Relaxed structures: Fm-3m VN(100) on Pm-3m ScPt3(100)

2 cells of VN(100) on 1 of ScPt3(100), with [010] along [010]; the film is strained by −3.1% and −3.1% in the plane and +2.0% along its normal. The learned potential PET-MAD placed the film on the substrate, for up to three pairs of terminations. DFT then relaxed up to 6 Å on each side of the interface, with the rest of the substrate held and the rest of the film rigid, and the same atoms of each slab alone.

The interface (12 N, 9 Pt, 3 Sc and 12 V atoms), relaxed in r2SCAN+rVV10:
36
Lattice="3.9734 0 0 0 3.9734 0 0 0 35.84" pbc="T T F"
Pt 0 1.985 6.617
Pt 1.986 3.972 6.617
Sc 0.002 0 8.471
Pt 1.986 1.986 8.533
Pt 0 1.986 10.497
Pt 1.986 3.973 10.496
Sc 0 0 12.451
Pt 1.986 1.986 12.473
Pt 1.989 0 14.454
Pt 0.001 1.988 14.454
Sc 0.007 0.007 16.345
Pt 1.996 1.996 16.494
N 0.002 0.005 18.516
N 1.952 1.952 18.583
V 3.931 2.005 18.84
V 2.003 3.931 18.839
V 3.899 3.905 20.635
V 1.981 1.978 20.688
N 3.959 1.928 20.812
N 1.922 3.957 20.812
N 1.969 1.961 22.806
N 3.928 3.941 22.823
V 0 1.958 23.043
V 1.935 3.954 23.04
V 1.938 1.952 24.983
N 3.925 1.952 24.983
N 1.938 3.939 24.983
V 3.925 3.939 24.983
N 1.941 1.947 27.037
N 3.927 3.934 27.037
V 3.926 1.947 27.205
V 1.94 3.934 27.205
V 1.936 1.954 29.007
V 3.923 3.941 29.007
N 3.926 1.955 29.288
N 1.939 3.942 29.288

The strained slab of Fm-3m VN(100) alone (12 N and 12 V atoms), relaxed in r2SCAN+rVV10:
24
Lattice="3.9734 0 0 0 3.9734 0 0 0 24" pbc="T T F"
N 0.015 0.043 6.624
N 1.979 2.029 6.625
V 2.006 0.041 6.93
V 3.96 2.03 6.931
V 3.896 0.042 8.738
V 2.071 2.039 8.738
N 1.928 0.05 8.877
N 0.065 2.029 8.877
N 3.936 0.035 10.896
N 2.028 2.028 10.895
V 1.926 0.043 11.089
V 0.063 2.019 11.089
V 0.001 0.037 13.034
N 1.987 0.037 13.034
N 0.001 2.023 13.034
V 1.987 2.023 13.034
N 0.003 0.032 15.088
N 1.99 2.018 15.088
V 1.988 0.031 15.256
V 0.002 2.018 15.256
V 3.972 0.039 17.058
V 1.985 2.025 17.058
N 1.988 0.04 17.339
N 0.001 2.026 17.339

The interface (12 N, 9 Pt, 3 Sc and 12 V atoms), relaxed in r2SCAN+rVV10:
36
Lattice="3.9734 0 0 0 3.9734 0 0 0 35.84" pbc="T T F"
Sc 0 3.972 6.546
Pt 1.984 1.986 6.622
Pt 1.986 0.001 8.566
Pt 0.001 1.986 8.567
Pt 1.987 1.988 10.564
Sc 3.971 3.972 10.562
Pt 1.985 0 12.544
Pt 3.973 1.987 12.544
Sc 3.972 0.001 14.537
Pt 1.985 1.987 14.494
Pt 1.984 0.004 16.487
Pt 3.971 1.99 16.487
N 0.017 1.981 18.639
N 1.989 3.958 18.639
V 2.005 1.971 18.841
V 3.968 0 18.928
V 3.964 1.958 20.768
V 2.033 3.973 20.768
N 1.984 1.983 20.852
N 0.039 3.948 20.897
N 0.006 1.969 22.885
N 2.013 3.958 22.886
V 1.985 1.966 23.131
V 0.034 3.952 23.114
N 0.017 0.001 25.061
V 2.003 0.001 25.061
V 0.017 1.988 25.061
N 2.003 1.988 25.061
N 0.019 1.982 27.115
N 2.006 3.969 27.115
V 2.004 1.982 27.283
V 0.018 3.969 27.283
V 2.001 0.003 29.085
V 0.014 1.99 29.085
N 0.017 0.004 29.366
N 2.004 1.991 29.366
